Relaxed point defects in In4PAs3 (P-43m)

Each is one defect in a periodic cell, named by the atoms that it adds and removes. Nearby atoms may have rearranged, and its site needn't be the most stable one. Unless it was free, the lattice is the bulk crystal's, which may come from another functional.

One P vacancy (As18In24P5, charge +3), relaxed in r2SCAN+rVV10:
47
Lattice="-6.032 -6.032 6.032 -6.032 6.032 6.032 -6.032 0 -12.064" pbc="T T T"
In -7.469 1.439 -7.472
As -9.001 -2.983 -6.103
P -6.016 -0.01 -6.015
As -8.997 2.991 -5.979
In -10.57 1.446 -4.558
In -4.565 1.498 -4.565
In -7.494 -1.466 -4.54
In -10.232 -4.206 -4.216
As -3.053 -0.055 -3.05
As -15.032 0.072 -3.051
As -12.113 -2.98 -2.977
As -9.052 -0.013 -3.026
As -11.994 2.997 -2.993
As -6.028 3.012 -3.018
In -10.557 -1.464 -1.452
In -4.622 -1.458 -1.482
In -7.547 1.508 -1.518
In -13.463 1.445 -1.439
In -10.578 4.569 -1.433
As -9.047 -3.033 -0.003
P -12.007 0.01 0.033
P -6.088 0.009 -0.041
As -9.047 3.016 -0.003
In -7.536 -1.465 1.448
In -4.628 1.44 1.431
In -7.516 4.569 1.427
In -13.475 -1.46 1.473
In -10.547 1.507 1.513
In -1.846 -1.835 1.837
As -5.98 -2.983 2.97
As -15.041 -0.056 3.041
As -9.043 -0.014 3.02
As -3.063 0.066 3.043
As -12.068 3.012 3.009
As -6.098 2.994 2.98
In -7.861 -4.208 4.21
In -10.602 -1.468 4.532
In -4.586 -1.45 4.578
In -7.521 1.447 4.55
In -13.53 1.498 4.556
P -12.079 -0.01 6.005
P -6.031 0.024 6.028
As -9.096 2.994 5.968
As -9.095 -2.984 6.095
In -7.479 -1.448 7.48
In -10.624 1.441 7.459
In -10.216 -1.834 10.218

One P vacancy (As18In24P5, charge -3), relaxed in r2SCAN+rVV10:
47
Lattice="-6.032 -6.032 6.032 -6.032 6.032 6.032 -6.032 0 -12.064" pbc="T T T"
In -7.326 -0.855 -10.759
In -7.61 1.571 -7.544
P -6.112 -0.007 -6.08
As -9.162 3.191 -6.133
As -9.163 -3.187 -5.959
In -10.781 -5.142 -4.728
In -13.498 -1.582 -4.593
In -7.597 -1.536 -4.609
In -4.589 1.466 -4.611
In -10.608 1.599 -4.593
As -11.97 -3.168 -3.127
As -14.986 -0.03 -3.09
As -9.083 0.031 -3.073
As -3.068 -0.008 -3.093
As -12.152 3.174 -3.135
As -6.051 -3.016 -3.023
In -10.618 -1.509 -1.56
In -13.55 1.56 -1.561
In -4.519 -1.497 -1.491
In -7.503 1.44 -1.496
In -10.588 4.523 -1.506
As -9.048 -2.977 -0.004
P -12.08 0.002 -0.043
P -6.014 0 0.036
As -9.046 2.977 -0.005
In -13.576 -1.498 1.483
In -10.589 1.443 1.488
In -7.504 4.522 1.497
In -7.472 -1.514 1.557
In -4.546 1.567 1.55
As -12.042 -3.018 3.011
As -6.117 -3.178 3.117
As -15.023 -0.007 3.084
As -9.01 0.03 3.062
As -3.11 -0.019 3.083
As -5.947 3.172 3.127
In -4.591 -1.584 4.581
In -10.5 -1.533 4.598
In -13.505 1.471 4.603
In -7.491 1.599 4.588
In -7.318 -5.143 4.729
As -8.928 -3.178 5.945
P -6.03 0.006 6.025
P -11.985 -0.004 6.07
As -8.935 3.194 6.127
In -10.48 1.563 7.537
In -10.774 -0.854 10.758

One P vacancy (As18In24P5, charge +1), loosely relaxed in r2SCAN+rVV10:
47
Lattice="-6.032 -6.032 6.032 -6.032 6.032 6.032 -6.032 0 -12.064" pbc="T T T"
As -9.036 0.013 -9.057
In -7.534 1.518 -7.516
As -9.055 -3.043 -6.058
P -6.057 0.007 -6.025
As -9.085 3.068 -6.037
In -10.63 -4.63 -4.643
In -10.564 1.477 -4.57
In -7.53 -1.499 -4.539
In -4.556 1.487 -4.537
As -12.062 -3.061 -3.064
As -9.043 0.005 -3.023
As -2.996 -0.005 -2.998
As -6.04 3.014 -3.014
As -12.019 3.051 -3.05
In -10.557 -1.51 -1.513
In -4.568 -1.463 -1.482
In -13.543 1.508 -1.531
In -7.512 1.477 -1.467
In -10.573 4.579 -1.47
In -16.709 -1.355 -1.384
P -12.06 -0.004 -0.05
As -9.047 -3.043 -0.008
P -6.036 0.004 0.045
As -9.048 3.029 -0.004
In -13.531 -1.476 1.472
In -7.538 -1.509 1.5
In -1.468 -1.465 1.466
In -10.583 1.475 1.457
In -4.551 1.525 1.521
In -7.515 4.564 1.47
As -6.013 -3.05 3.036
As -15.094 -0.004 2.983
As -9.049 0.005 3.012
As -12.051 3.015 3.006
As -6.046 3.076 3.06
In -10.559 -1.502 4.531
In -4.547 -1.491 4.548
In -13.537 1.485 4.525
In -7.51 1.478 4.54
In -7.445 -4.622 4.602
As -9.021 -3.051 6.036
P -12.04 -0.004 6.016
P -6.035 -0.001 6.03
As -9.025 3.045 6.003
In -7.521 -1.493 7.518
In -10.558 1.497 7.506
As -9.069 0.003 9.06

One P vacancy (As18In24P5, charge -1), relaxed in r2SCAN+rVV10:
47
Lattice="-6.032 -6.032 6.032 -6.032 6.032 6.032 -6.032 0 -12.064" pbc="T T T"
In -7.476 1.476 -7.634
As -8.986 -3.017 -6.098
P -6.02 -0.003 -6.076
As -8.96 3.019 -6.101
In -10.451 -4.945 -4.986
In -13.485 -1.55 -4.559
In -7.525 -1.46 -4.576
In -4.549 1.475 -4.561
In -10.57 1.565 -4.611
As -11.912 -3.249 -3.273
As -12.112 3.269 -3.294
As -14.982 -0.009 -3.041
As -9.068 0.034 -3.047
As -3.074 -0.012 -2.987
As -6.004 2.995 -2.986
In -13.462 1.628 -1.667
In -10.588 -1.578 -1.61
In -10.571 4.547 -1.563
In -4.616 -1.506 -1.472
In -7.51 1.443 -1.432
In -16.481 -1.069 -1.115
P -12.057 -0.004 -0.134
As -9.047 -3.009 -0.005
As -9.048 3.031 -0.004
P -6.038 -0.001 0.127
In -1.614 -1.076 1.116
In -10.585 1.441 1.425
In -13.479 -1.512 1.463
In -7.504 -1.578 1.603
In -7.525 4.549 1.555
In -4.629 1.632 1.658
As -15.019 -0.015 2.978
As -9.027 0.034 3.037
As -3.11 -0.011 3.032
As -12.09 2.996 2.978
As -6.177 -3.251 3.263
As -5.985 3.267 3.282
In -4.609 -1.551 4.55
In -10.571 -1.46 4.568
In -13.546 1.476 4.552
In -7.526 1.566 4.602
In -7.641 -4.945 4.982
P -6.032 0.01 6.028
As -9.105 -3.013 6.085
P -12.076 -0.003 6.067
As -9.136 3.022 6.091
In -10.618 1.473 7.627

One P vacancy (As18In24P5, charge -2, atomic moments summing to 0.5 μB), relaxed in r2SCAN+rVV10:
47
Lattice="-6.032 -6.032 6.032 -6.032 6.032 6.032 -6.032 0 -12.064" pbc="T T T"
In -7.539 1.522 -7.587
P -6.062 -0.008 -6.081
As -9.063 3.112 -6.128
As -9.079 -3.112 -6.022
In -10.636 -5.052 -4.864
In -13.494 -1.564 -4.579
In -7.558 -1.502 -4.597
In -4.571 1.473 -4.585
In -10.579 1.581 -4.609
As -11.944 -3.208 -3.199
As -12.121 3.22 -3.214
As -14.982 -0.017 -3.07
As -9.071 0.03 -3.063
As -3.073 -0.008 -3.036
As -6.012 3.006 -3.005
In -10.602 -1.542 -1.587
In -13.506 1.597 -1.615
In -4.565 -1.501 -1.475
In -7.506 1.439 -1.464
In -10.572 4.536 -1.536
In -16.655 -0.966 -1.219
P -12.069 0.001 -0.091
As -9.048 -2.992 -0.004
As -9.047 3.002 -0.004
P -6.026 0 0.084
In -1.439 -0.96 1.213
In -13.528 -1.503 1.468
In -10.589 1.441 1.457
In -7.523 4.539 1.527
In -7.489 -1.544 1.583
In -4.589 1.602 1.605
As -15.02 -0.009 3.027
As -12.083 3.008 2.996
As -9.024 0.031 3.054
As -3.11 -0.012 3.061
As -6.142 -3.213 3.19
As -5.979 3.217 3.202
In -4.594 -1.566 4.57
In -10.54 -1.501 4.586
In -13.525 1.477 4.577
In -7.519 1.58 4.603
In -7.463 -5.044 4.859
As -9.015 -3.103 6.011
P -6.03 0.009 6.026
P -12.034 -0.005 6.07
As -9.03 3.117 6.122
In -10.551 1.518 7.58

One P vacancy (As18In24P5, charge -4, atomic moments summing to 0.5 μB), relaxed in r2SCAN+rVV10:
47
Lattice="-6.032 -6.032 6.032 -6.032 6.032 6.032 -6.032 0 -12.064" pbc="T T T"
In -7.219 -0.988 -10.866
In -7.591 1.546 -7.558
P -6.066 0.006 -6.083
As -9.138 3.128 -6.114
As -9.154 -3.129 -5.96
In -10.892 -5.025 -4.825
In -7.566 -1.512 -4.621
In -4.552 1.453 -4.584
In -10.602 1.566 -4.569
As -11.993 -3.106 -3.1
As -12.153 3.105 -3.091
As -6.052 -3.01 -3.02
As -15.079 -0.063 -3.006
As -9.064 0.013 -3.047
As -3 0.041 -3.021
In -10.633 -1.494 -1.532
In -4.493 -1.504 -1.505
In -13.587 1.529 -1.532
In -7.495 1.455 -1.495
In -10.582 4.526 -1.533
As -9.047 -2.972 -0.004
P -12.095 0.002 -0.012
P -5.999 -0.003 0.002
As -9.045 2.99 -0.007
In -13.599 -1.501 1.495
In -7.458 -1.495 1.527
In -10.595 1.458 1.485
In -4.51 1.531 1.521
In -7.512 4.527 1.522
As -12.041 -3.011 3.01
As -3.018 -0.055 3.002
As -15.092 0.042 3.011
As -9.03 0.014 3.037
As -6.097 -3.111 3.092
As -5.944 3.104 3.079
In -4.55 -1.527 4.546
In -10.53 -1.511 4.613
In -13.543 1.458 4.576
In -7.491 1.565 4.56
In -7.207 -5.025 4.825
As -8.94 -3.123 5.951
P -6.03 0.001 6.027
P -12.028 0.011 6.073
As -8.956 3.126 6.105
In -7.51 -1.523 7.512
In -10.499 1.541 7.554
In -10.884 -0.991 10.865

One As vacancy (As17In24P6, charge +3), relaxed in r2SCAN+rVV10:
47
Lattice="-6.032 -6.032 6.032 -6.032 6.032 6.032 -6.032 0 -12.064" pbc="T T T"
In -7.794 1.184 -7.221
As -9.037 -2.957 -6.062
P -5.989 -0.031 -5.996
As -9.053 3.072 -6.017
In -10.295 -4.844 -4.854
In -7.462 -1.538 -4.5
In -10.605 1.513 -4.541
In -4.556 1.493 -4.502
As -9.035 0.01 -3.075
As -15.093 0.012 -2.97
As -3.013 -0.001 -3.022
As -12.06 3.034 -3.023
As -6.027 3.003 -2.99
In -4.522 -1.456 -1.459
In -13.519 1.515 -1.506
In -7.512 1.484 -1.471
In -10.581 4.511 -1.476
In -10.32 -1.203 -1.204
As -9.042 -3.07 0.006
P -12.105 0.037 0.039
P -6.04 -0.008 -0.008
As -9.049 3.004 -0.005
In -13.511 -1.498 1.538
In -7.509 -1.479 1.475
In -10.552 1.503 1.518
In -4.61 1.497 1.478
In -7.538 4.573 1.451
As -3.022 -0.003 2.949
As -6.035 -3.028 2.979
As -9.049 -0.031 3.012
As -6.081 3.017 2.973
As -15.07 -0.006 3.07
As -12.014 3.02 3.052
In -7.502 -4.541 4.493
In -10.589 -1.479 4.548
In -4.581 -1.496 4.48
In -13.486 1.497 4.543
In -7.543 1.499 4.508
In -4.597 4.492 4.49
As -9.053 -3.072 6.013
P -12.056 -0.006 6.031
P -5.988 0.032 5.983
As -9.045 3.006 6.026
P -6.07 6 5.986
In -7.778 -1.204 7.224
In -10.583 1.487 7.492
In -7.51 4.51 7.498

One As vacancy (As17In24P6, charge -3), relaxed in r2SCAN+rVV10:
47
Lattice="-6.032 -6.032 6.032 -6.032 6.032 6.032 -6.032 0 -12.064" pbc="T T T"
In -7.489 -1.371 -10.544
As -8.926 0.195 -8.971
In -7.302 2.137 -7.718
In -10.465 -1.395 -7.505
As -8.955 -3.034 -6.102
P -6.092 0.163 -6.147
As -9.142 3.005 -5.971
P -12.004 -5.87 -5.928
P -12.123 -0.166 -5.938
In -7.511 -1.393 -4.643
In -4.553 1.471 -4.565
In -10.615 1.378 -4.521
In -10.795 -3.895 -4.347
In -13.305 -2.109 -4.337
As -14.95 -0.19 -3.09
As -6.133 3.003 -3.061
As -9.174 -0.199 -2.958
As -3.011 -0.035 -3.022
As -12.061 3.017 -3.025
In -10.828 -2.103 -1.692
In -4.551 -1.535 -1.483
In -13.509 1.385 -1.524
In -7.607 1.399 -1.542
In -10.606 4.661 -1.531
In -16.616 -1.387 -1.402
P -11.997 -0.153 -0.107
As -9.085 3.032 -0.063
P -6.046 -0.012 -0.008
As -9.002 -3.02 0.05
In -10.615 1.435 1.398
In -7.472 -1.51 1.531
In -13.656 -1.39 1.462
In -4.526 1.472 1.467
In -7.508 4.494 1.472
As -15.199 0.192 2.929
As -5.929 -3.025 3.046
As -9.047 0.024 3.01
As -12.079 3.013 2.958
As -6.013 3.012 3.065
In -10.622 -1.514 4.489
In -7.505 -4.557 4.555
In -7.475 1.431 4.628
In -13.568 1.473 4.554
As -9.091 -3.02 5.97
P -12.047 -0.014 6.025
As -9.007 3.031 6.082
In -10.491 1.4 7.561

One As vacancy (As17In24P6, charge +1), relaxed in r2SCAN+rVV10:
47
Lattice="-6.032 -6.032 6.032 -6.032 6.032 6.032 -6.032 0 -12.064" pbc="T T T"
In -7.744 1.273 -7.284
As -9.063 -2.92 -6.074
P -12.055 -0.02 -5.972
P -5.99 0.003 -6.005
As -9.027 3.107 -6.009
In -10.346 -4.761 -4.801
In -10.541 1.49 -4.569
In -13.527 4.507 -4.555
In -7.514 -1.466 -4.495
In -13.15 -1.592 -4.163
As -15.03 -0.029 -3.044
As -9.095 -0.022 -3.003
As -3.017 0.05 -3.022
As -12.063 2.989 -3.022
In -10.96 -1.583 -1.86
In -4.558 -1.466 -1.525
In -13.586 1.487 -1.477
In -7.543 1.476 -1.475
In -10.603 4.507 -1.484
In -7.53 -4.497 -1.443
As -9.22 -2.916 -0.187
P -12.069 -0.015 -0.063
P -6.017 0.015 -0.019
P -0.044 -0.001 -0.04
As -9.04 3.032 0.016
In -7.581 -1.476 1.379
In -10.564 1.441 1.441
In -4.528 1.547 1.428
In -10.542 -4.466 1.466
In -13.456 -1.448 1.528
In -7.506 4.564 1.517
As -6.069 -3.016 2.938
As -9.047 -0.026 3.01
As -3.022 -0.003 2.958
As -12.052 2.981 2.991
As -6.046 2.979 3.033
As -12.024 -3.011 3.081
As -15.076 -0.007 3.062
In -4.643 -1.446 4.491
In -7.555 -4.467 4.555
In -10.51 -1.476 4.641
In -7.531 1.436 4.585
P -12.075 0.012 6.041
As -9.055 3.033 6.005
As -8.865 -2.909 6.207
In -10.547 1.472 7.496
In -10.582 -1.465 10.518

One As vacancy (As17In24P6, charge -1), relaxed in r2SCAN+rVV10:
47
Lattice="-6.032 -6.032 6.032 -6.032 6.032 6.032 -6.032 0 -12.064" pbc="T T T"
In -7.467 -1.406 -10.578
As -8.767 0.279 -9.005
In -10.376 -1.334 -7.606
In -7.114 1.928 -7.415
As -9.026 -3.027 -6.119
P -12 -0.03 -6.094
P -6.06 0.027 -5.972
As -9.067 3.006 -5.959
In -10.981 -4.104 -4.658
In -13.101 -1.91 -4.663
In -7.598 -1.476 -4.543
In -10.58 1.406 -4.503
In -4.558 1.483 -4.487
As -14.836 -0.259 -3.15
As -6.058 -3.027 -3.028
As -3.015 -0.048 -3.021
As -12.063 3.016 -3.023
As -6.188 3.011 -3.03
As -9.29 -0.259 -2.897
In -7.585 -4.534 -1.47
In -16.529 -1.477 -1.502
In -4.558 -1.523 -1.466
In -13.543 1.406 -1.54
In -7.634 1.357 -1.509
In -10.628 4.627 -1.494
In -11.026 -1.906 -1.382
As -9.078 3.024 -0.056
P -12.123 -0.025 0.049
P -6.015 0.003 0.008
As -9.066 -3.007 0.064
In -7.449 -1.513 1.514
In -10.581 1.477 1.459
In -4.473 1.497 1.463
In -7.505 4.506 1.456
In -13.752 -1.328 1.563
As -5.873 -3.024 3.02
As -9.047 -0.019 3.01
As -15.356 0.279 2.967
As -6.006 3.002 3.015
In -7.5 -4.555 4.479
In -10.645 -1.514 4.509
In -7.512 1.475 4.565
As -9.026 -3.01 5.954
P -12.078 0.001 6.015
As -9.017 3.024 6.076
In -10.46 1.355 7.53
P -12.032 0.022 11.993

One As vacancy (As17In24P6, charge -2, atomic moments summing to 0.5 μB), relaxed in r2SCAN+rVV10:
47
Lattice="-6.032 -6.032 6.032 -6.032 6.032 6.032 -6.032 0 -12.064" pbc="T T T"
In -7.475 -1.389 -10.568
As -8.842 0.239 -8.994
In -10.42 -1.364 -7.563
In -7.198 2.027 -7.567
As -8.992 -3.029 -6.113
P -6.084 0.097 -6.057
P -12.012 -5.94 -6.019
P -12.058 -0.097 -6.021
As -9.099 3.007 -5.963
In -7.558 -1.437 -4.592
In -10.896 -4.009 -4.507
In -13.19 -1.996 -4.506
In -10.596 1.397 -4.514
In -4.561 1.474 -4.52
As -14.889 -0.228 -3.118
As -6.056 -3.022 -3.047
As -3.014 -0.045 -3.022
As -12.062 3.018 -3.024
As -6.162 3.006 -3.041
As -9.236 -0.231 -2.93
In -7.564 -4.546 -1.47
In -10.936 -1.989 -1.529
In -4.555 -1.529 -1.472
In -16.569 -1.436 -1.453
In -13.527 1.399 -1.532
In -7.623 1.373 -1.525
In -10.622 4.643 -1.504
As -9.084 3.024 -0.057
P -12.064 -0.086 -0.023
P -6.031 -0.004 0.002
As -9.04 -3.016 0.06
In -10.601 1.457 1.435
In -7.463 -1.512 1.52
In -13.705 -1.356 1.521
In -4.496 1.486 1.462
In -7.507 4.499 1.462
As -5.9 -3.026 3.028
As -9.047 0.003 3.01
As -15.283 0.237 2.955
As -6.007 3.008 3.036
In -7.499 -4.559 4.511
In -10.63 -1.514 4.5
In -7.491 1.454 4.592
As -9.052 -3.016 5.961
P -12.062 -0.007 6.019
As -9.011 3.025 6.076
In -10.473 1.372 7.545

One As vacancy (As17In24P6, charge -4, atomic moments summing to 0.5 μB), relaxed in r2SCAN+rVV10:
47
Lattice="-6.032 -6.032 6.032 -6.032 6.032 6.032 -6.032 0 -12.064" pbc="T T T"
In -7.499 -1.409 -10.565
As -8.95 0.128 -8.987
In -7.189 2.011 -7.834
In -10.483 -1.424 -7.489
P -6.082 0.094 -6.111
As -9.048 2.97 -6.057
P -12.014 -5.941 -5.966
As -9.049 -3.067 -6.012
P -12.099 -0.098 -5.966
In -7.539 -1.42 -4.625
In -10.57 1.435 -4.559
In -4.545 1.474 -4.595
In -10.916 -4.024 -4.233
In -13.202 -1.98 -4.248
As -14.97 -0.133 -3.079
As -6.079 3.017 -3.061
As -6.06 -3.018 -3.047
As -9.154 -0.14 -2.964
As -3.013 -0.021 -3.024
As -12.062 3.008 -3.023
In -10.93 -1.978 -1.783
In -7.569 1.424 -1.557
In -4.554 -1.522 -1.488
In -13.556 1.442 -1.482
In -10.595 4.626 -1.512
In -16.587 -1.417 -1.42
P -12.025 -0.092 -0.077
As -9.063 -2.978 -0.026
P -6.044 -0.008 -0.009
As -9.064 3.013 -0.039
In -10.629 1.451 1.424
In -7.511 -1.518 1.497
In -13.639 -1.42 1.451
In -4.504 1.461 1.459
In -7.504 4.506 1.476
As -15.175 0.13 2.943
As -5.981 -3.01 3.048
As -9.047 0.03 3.009
As -5.998 3.011 3.035
In -10.581 -1.521 4.524
In -7.514 -4.557 4.582
In -7.462 1.45 4.598
In -13.587 1.464 4.561
As -9.028 -2.98 6.044
P -12.048 -0.009 6.028
As -9.029 3.011 6.058
In -10.527 1.424 7.578

One In vacancy (As18In23P6, charge -3), loosely relaxed in r2SCAN+rVV10:
47
Lattice="-6.032 -6.032 6.032 -6.032 6.032 6.032 -6.032 0 -12.064" pbc="T T T"
As -9.013 -0.012 -9.017
In -7.398 1.601 -7.616
In -10.457 -1.557 -7.412
P -6.045 -0.003 -6.059
P -12.05 -0.018 -6.031
As -9.013 3.022 -6.05
P -11.929 -5.913 -5.916
As -9.284 -3.229 -5.753
In -7.598 -1.539 -4.663
In -4.568 1.491 -4.577
In -13.463 4.616 -4.602
In -10.57 1.499 -4.547
In -13.423 -1.561 -4.433
As -11.763 -3.231 -3.25
As -6.069 -3.015 -3.03
As -15.044 -0.016 -3.004
As -9.045 -0.022 -3.014
As -3.014 0.019 -3.013
As -12.077 3.021 -2.992
In -10.694 -1.536 -1.557
In -10.506 4.66 -1.596
In -4.552 -1.505 -1.508
In -7.519 1.481 -1.497
In -16.652 -1.42 -1.415
In -13.655 1.599 -1.385
As -9.052 -3.008 -0.034
P -12.104 -0.005 -0.016
P -6.023 -0.003 0.002
As -9.064 3.037 -0.033
In -10.615 1.487 1.45
In -7.509 -1.515 1.484
In -4.509 1.47 1.503
In -7.521 4.538 1.483
In -13.667 -1.37 1.569
As -15.305 0.276 2.802
As -12.084 -2.986 3.003
As -6.007 -3.01 3.045
As -9.048 0.008 3
As -6.015 3.019 3.023
In -13.629 1.395 4.47
In -7.438 -4.619 4.612
In -10.562 -1.503 4.563
In -7.499 1.475 4.562
P -12.071 0 6.019
As -9.034 3.027 6.039
As -9.002 -3.013 6.052
In -10.562 1.471 7.531

One In vacancy (As18In23P6, charge -2, atomic moments summing to 0.5 μB), relaxed in r2SCAN+rVV10:
47
Lattice="-6.032 -6.032 6.032 -6.032 6.032 6.032 -6.032 0 -12.064" pbc="T T T"
As -9.017 -0.046 -8.993
In -7.446 1.606 -7.599
In -10.496 -1.593 -7.388
As -9.065 3.039 -6.067
P -12.049 -0.041 -6.005
P -6.081 0.023 -6.048
P -11.934 -5.888 -5.901
As -9.201 -3.268 -5.769
In -7.58 -1.546 -4.639
In -4.572 1.504 -4.577
In -10.563 1.488 -4.544
In -13.428 -1.596 -4.433
As -11.79 -3.266 -3.204
As -6.034 -2.995 -3.03
As -15.042 -0.038 -2.991
As -9.044 -0.033 -3.016
As -3.027 0.03 -3.024
As -12.091 3.033 -3.04
In -10.678 -1.554 -1.564
In -10.617 4.671 -1.588
In -4.534 -1.49 -1.491
In -7.525 1.492 -1.507
In -13.614 1.578 -1.424
As -9.074 3.08 -0.071
As -9.048 -2.991 -0.019
P -12.061 0.014 -0.048
P -6.029 0.007 -0.004
In -1.418 -1.398 1.398
In -10.591 1.506 1.443
In -7.493 -1.505 1.497
In -13.627 -1.376 1.454
In -4.508 1.448 1.516
In -7.527 4.547 1.482
As -15.208 0.229 2.854
As -12.104 -2.96 2.986
As -9.043 0.013 3.003
As -6.02 3.012 3.011
As -6.015 -3.034 3.06
In -13.577 1.472 4.506
In -7.454 -4.635 4.62
In -10.566 -1.498 4.563
In -7.49 1.469 4.57
As -9.011 -3.024 6.048
P -12.071 0.008 6.023
As -9.04 3.011 6.05
In -10.551 1.458 7.546
In -10.673 -1.396 10.645

One interstitial P atom (As18In24P7, charge +1), loosely relaxed in r2SCAN+rVV10:
49
Lattice="-6.032 -6.032 6.032 -6.032 6.032 6.032 -6.032 0 -12.064" pbc="T T T"
As -9.099 0.057 -8.935
In -7.269 1.434 -7.662
In -10.599 -1.467 -7.44
As -8.966 -3.018 -6.106
As -8.69 2.984 -6.094
P -12.061 0.048 -6.013
P -5.968 -0.031 -6.044
In -10.441 -4.681 -4.711
In -10.515 1.595 -4.677
In -7.499 -1.477 -4.564
In -4.519 1.466 -4.557
In -13.368 -1.567 -4.534
As -11.807 -3.054 -3.092
As -9.01 0.087 -3.097
As -11.941 3.165 -3.14
As -6.017 -2.986 -3.009
As -14.848 -0.047 -2.971
As -3.066 -0.028 -2.96
In -13.33 1.625 -1.564
In -7.534 -4.482 -1.493
In -10.511 -1.395 -1.504
In -7.476 1.469 -1.472
In -10.484 4.589 -1.501
In -4.582 -1.511 -1.389
P -15.143 -0.877 -0.788
As -9.051 -2.977 0.008
P -11.993 0.046 -0.013
As -9.044 2.992 -0.03
P -6.029 0.017 0.072
P -0.429 0.263 0.169
In -7.511 -1.486 1.519
In -10.555 1.515 1.497
In -4.523 1.509 1.529
In -7.612 4.561 1.465
In -13.307 -1.504 1.59
In -1.664 -1.475 1.581
As -14.976 -0.023 2.983
As -9.082 -0.01 3.031
As -6.201 2.947 2.988
As -11.928 -3.063 3.125
As -6.064 -3 3.105
In -7.777 -4.354 4.541
In -10.638 -1.367 4.629
In -7.624 1.447 4.618
In -5.41 4.703 4.633
As -9.143 -2.851 6.143
P -12.158 0.05 6.085
As -9.138 2.929 6.163
In -10.671 1.382 7.681

One interstitial P atom (As18In24P7, charge -1), loosely relaxed in r2SCAN+rVV10:
49
Lattice="-6.032 -6.032 6.032 -6.032 6.032 6.032 -6.032 0 -12.064" pbc="T T T"
As -8.91 -0.091 -9.151
In -10.521 -1.395 -7.552
In -7.392 1.438 -7.628
In -10.471 4.327 -7.527
As -8.929 -2.876 -6.061
P -5.929 0.039 -6.043
As -8.931 2.863 -6.042
P -12.598 -5.098 -5.487
In -10.448 -4.335 -4.559
In -10.528 1.408 -4.561
In -13.57 -1.455 -4.508
In -7.394 -1.417 -4.539
In -4.442 1.446 -4.5
In -13.576 4.107 -4.507
As -5.972 -2.983 -2.997
As -11.995 -2.881 -2.961
As -8.981 -0.007 -2.987
As -15.115 -0.002 -2.935
As -2.885 0.064 -2.891
As -11.944 2.89 -2.92
In -7.571 -4.477 -1.528
In -7.472 1.537 -1.497
In -10.516 4.572 -1.477
In -4.436 -1.503 -1.44
In -10.581 -1.377 -1.411
In -13.544 1.472 -1.428
P -5.995 -0.003 -0.086
As -9.066 -2.975 -0.001
As -9.029 3.014 0.022
P -12.085 0.024 0.077
In -7.499 -1.425 1.4
In -4.445 1.379 1.387
In -13.546 -1.531 1.473
In -10.571 1.499 1.5
In -7.511 4.48 1.594
As -5.966 -2.89 2.915
As -5.944 2.845 2.928
As -12.022 -3.009 2.984
As -15.079 0.02 2.951
As -9.04 -0.004 2.991
In -7.562 -4.085 4.533
In -10.715 -1.337 4.52
In -7.502 1.476 4.535
P -6.593 5.087 5.47
P -12.266 -0.014 6.025
P -6.034 -0.017 6.036
As -9.237 -2.786 6.05
As -9.213 2.752 6.066
In -10.744 1.306 7.556

One interstitial P atom (As18In24P7, charge -3), relaxed in r2SCAN+rVV10:
49
Lattice="-6.032 -6.032 6.032 -6.032 6.032 6.032 -6.032 0 -12.064" pbc="T T T"
In -7.491 1.407 -7.552
In -10.566 -1.373 -7.496
As -9.024 -2.788 -6.017
P -12.068 0.024 -6.003
P -5.979 0.021 -6.025
As -9.022 2.794 -6.033
In -10.561 -4.591 -4.627
In -7.479 -1.381 -4.535
In -10.565 1.441 -4.488
As -3.077 0.021 -3.105
As -12.027 -3.034 -3.036
As -12.069 3.005 -2.958
As -8.991 0.017 -2.948
In -10.485 -1.525 -1.482
In -4.581 -1.451 -1.541
In -7.523 -4.548 -1.36
In -16.549 -1.391 -1.389
In -13.541 1.424 -1.372
In -7.487 1.525 -1.444
In -10.533 4.536 -1.408
P -15.08 0.02 0.023
P -11.777 0.003 0.04
P -6.009 0.02 0.016
P -0.262 0.014 -0.021
As -8.968 -2.953 0.094
As -8.978 3.033 0.079
In -13.582 -1.396 1.405
In -10.609 -4.462 1.451
In -4.544 1.54 1.477
In -7.462 4.58 1.519
In -7.438 -1.447 1.574
In -10.451 1.482 1.557
As -12.104 -2.954 3
As -3.041 0.012 2.958
As -12.085 2.989 3.016
As -5.983 -3.037 3.064
As -8.963 0.021 3.121
As -5.973 3.072 3.072
As -15.065 0.036 3.218
In -7.631 -4.555 4.502
In -10.609 -1.44 4.543
In -7.464 1.549 4.617
As -9.091 -2.989 5.977
As -9.092 3.069 5.978
P -12.041 0.02 6.062
In -7.513 -1.507 7.459
In -10.538 1.496 7.456
In -7.564 4.507 7.534
As -9.014 0.02 8.873

One interstitial P atom (As18In24P7, charge +2, atomic moments summing to 0.5 μB), relaxed in r2SCAN+rVV10:
49
Lattice="-6.032 -6.032 6.032 -6.032 6.032 6.032 -6.032 0 -12.064" pbc="T T T"
As -9.06 0.048 -9.012
In -7.402 1.519 -7.61
As -9.034 -2.92 -6.054
As -8.93 3.122 -6.136
P -6.062 0.046 -6.004
In -10.402 -4.709 -4.72
In -10.57 1.529 -4.593
In -13.442 -1.522 -4.514
In -7.545 -1.416 -4.513
In -4.517 1.453 -4.54
As -11.904 -3.122 -3.158
As -11.917 3.247 -3.175
As -6.104 -2.979 -2.987
As -3.027 -0.013 -2.967
As -9.083 0.068 -3.01
As -14.987 -0.054 -2.915
As -5.903 2.88 -2.827
In -13.444 1.891 -1.654
In -10.608 -1.523 -1.564
In -4.573 -1.503 -1.461
In -7.512 -4.476 -1.377
In -7.557 1.451 -1.391
In -10.565 4.636 -1.406
P -14.418 -0.555 -0.574
P -12.242 -0.09 -0.111
P -0.055 0.015 -0.059
As -9.099 -2.96 0.039
P -6.053 -0.038 0.028
As -9.143 2.979 0.023
In -1.565 -1.394 1.443
In -4.535 1.446 1.445
In -7.551 -1.461 1.523
In -10.715 1.501 1.52
In -7.602 4.54 1.488
In -13.462 -1.626 1.869
As -6.167 2.878 2.907
As -9.152 0.002 3.006
As -6.07 -2.957 3.078
As -15.025 0.035 3.111
In -4.857 4.443 4.433
In -7.573 -4.484 4.559
In -4.584 -1.409 4.571
In -7.625 1.469 4.565
In -10.581 -1.43 4.654
P -6.061 0.064 6.041
As -9.048 -2.967 6.099
P -12.098 0.014 6.116
As -9.095 2.993 6.093
In -10.653 1.52 7.612
